Relaxed crystal structures

GaSeBr (P21/c), relaxed in rev-vdW-DF2:
{"group": "P2_1/c", "cell": {"a": 7.482, "b": 6.81, "c": 7.418, "beta": 117.35}, "sites": [["Ga", "4e", 0.0492, 0.1962, 0.4015], ["Se", "4e", 0.1651, 0.6483, 0.925], ["Br", "4e", 0.3414, 0.1256, 0.1045]]}

AuSeBr (P21/c), relaxed in rev-vdW-DF2:
{"group": "P2_1/c", "cell": {"a": 10.266, "b": 4.633, "c": 7.675, "beta": 112.09}, "sites": [["Au", "4e", 0.8771, 0.2443, 0.0497], ["Se", "4e", 0.1291, 0.1, 0.2067], ["Br", "4e", 0.6298, 0.3983, 0.8794]]}

ScOBr (Pmmn), relaxed in rev-vdW-DF2:
{"group": "Pmmn", "origin": 1, "cell": {"a": 3.95, "b": 3.551, "c": 8.696}, "sites": [["Sc", "2b", 0, 0.5, 0.1061], ["O", "2a", 0, 0, 0.9678], ["Br", "2a", 0, 0, 0.3339]]}

ZrNBr (Pmmn), relaxed in rev-vdW-DF2:
{"group": "Pmmn", "origin": 1, "cell": {"a": 4.119, "b": 3.611, "c": 8.723}, "sites": [["Zr", "2b", 0, 0.5, 0.101], ["N", "2a", 0, 0, 0.9671], ["Br", "2a", 0, 0, 0.3408]]}

PdCl2 (P21/c), relaxed in rev-vdW-DF2:
{"group": "P2_1/c", "cell": {"a": 5.486, "b": 3.927, "c": 6.47, "beta": 107.36}, "sites": [["Pd", "2a", 0, 0, 0], ["Cl", "4e", 0.2573, 0.2489, 0.3158]]}

PdBrCl (P21), relaxed in rev-vdW-DF2:
{"group": "P2_1", "cell": {"a": 5.676, "b": 3.974, "c": 6.656, "beta": 106.63}, "sites": [["Pd", "2a", -0.0003, 0, 0.7566], ["Cl", "2a", 0.2505, 0.2359, 0.0662], ["Br", "2a", 0.7341, 0.7699, 0.4273]]}

PdBrCl (P3m1), relaxed in rev-vdW-DF2:
{"group": "P3m1", "cell": {"a": 7.211, "c": 5.16}, "sites": [["Pd", "3d", 0.1633, 0.8367, 0.5], ["Cl", "3d", 0.8473, 0.1527, 0.7405], ["Br", "3d", 0.4927, 0.5073, 0.2457]]}

PdBrF (P3m1), relaxed in rev-vdW-DF2:
{"group": "P3m1", "cell": {"a": 7.165, "c": 4.176}, "sites": [["Pd", "3d", 0.1566, 0.8434, 0.5], ["F", "3d", 0.8678, 0.1322, 0.7328], ["Br", "3d", 0.4933, 0.5067, 0.2246]]}

PtBrF (P3m1), relaxed in r2SCAN+rVV10:
{"group": "P3m1", "cell": {"a": 7.129, "c": 4.162}, "sites": [["Pt", "3d", 0.1563, 0.8437, 0.5], ["F", "3d", 0.8686, 0.1314, 0.7384], ["Br", "3d", 0.4937, 0.5063, 0.2321]]}

PdHBr (P3m1), relaxed in r2SCAN+rVV10:
{"group": "P3m1", "cell": {"a": 7.037, "c": 3.699}, "sites": [["Pd", "3d", 0.128, 0.872, 0.5], ["H", "3d", 0.8899, 0.1101, 0.7246], ["Br", "3d", 0.5023, 0.4977, 0.2603]]}

PdBrF (P21), relaxed in rev-vdW-DF2:
{"group": "P2_1", "cell": {"a": 5.41, "b": 4.139, "c": 6.175, "beta": 117.77}, "sites": [["Pd", "2a", 0.001, 0, 0.7685], ["F", "2a", 0.219, 0.2671, 0.0814], ["Br", "2a", 0.7112, 0.7363, 0.3884]]}

CsBrF (I4/mmm), relaxed in rev-vdW-DF2:
{"group": "I4/mmm", "cell": {"a": 4.275, "c": 19.968}, "sites": [["Cs", "4e", 0, 0, 0.331], ["F", "4e", 0, 0, 0.1847], ["Br", "4e", 0, 0, 0.0606]]}

AgBrCl (C2/m), relaxed in r2SCAN+rVV10:
{"group": "C2/m", "cell": {"a": 8.143, "b": 4.116, "c": 9.625, "beta": 95.12}, "sites": [["Ag", "4i", 0.642, 0, 0.8322], ["Cl", "4i", 0.6648, 0, 0.1353], ["Br", "4i", 0.9087, 0, 0.3958]]}

AuOBr (P21/c), relaxed in r2SCAN+rVV10:
{"group": "P2_1/c", "cell": {"a": 9.325, "b": 4.094, "c": 6.816, "beta": 111.56}, "sites": [["Au", "4e", 0.889, 0.2435, 0.05], ["O", "4e", 0.1017, 0.0108, 0.1988], ["Br", "4e", 0.647, 0.4994, 0.8552]]}

PdBrF (P3m1), relaxed in r2SCAN+rVV10:
{"group": "P3m1", "cell": {"a": 7.179, "c": 4.014}, "sites": [["Pd", "3d", 0.1562, 0.8438, 0.5], ["F", "3d", 0.8701, 0.1299, 0.7355], ["Br", "3d", 0.4932, 0.5068, 0.2217]]}
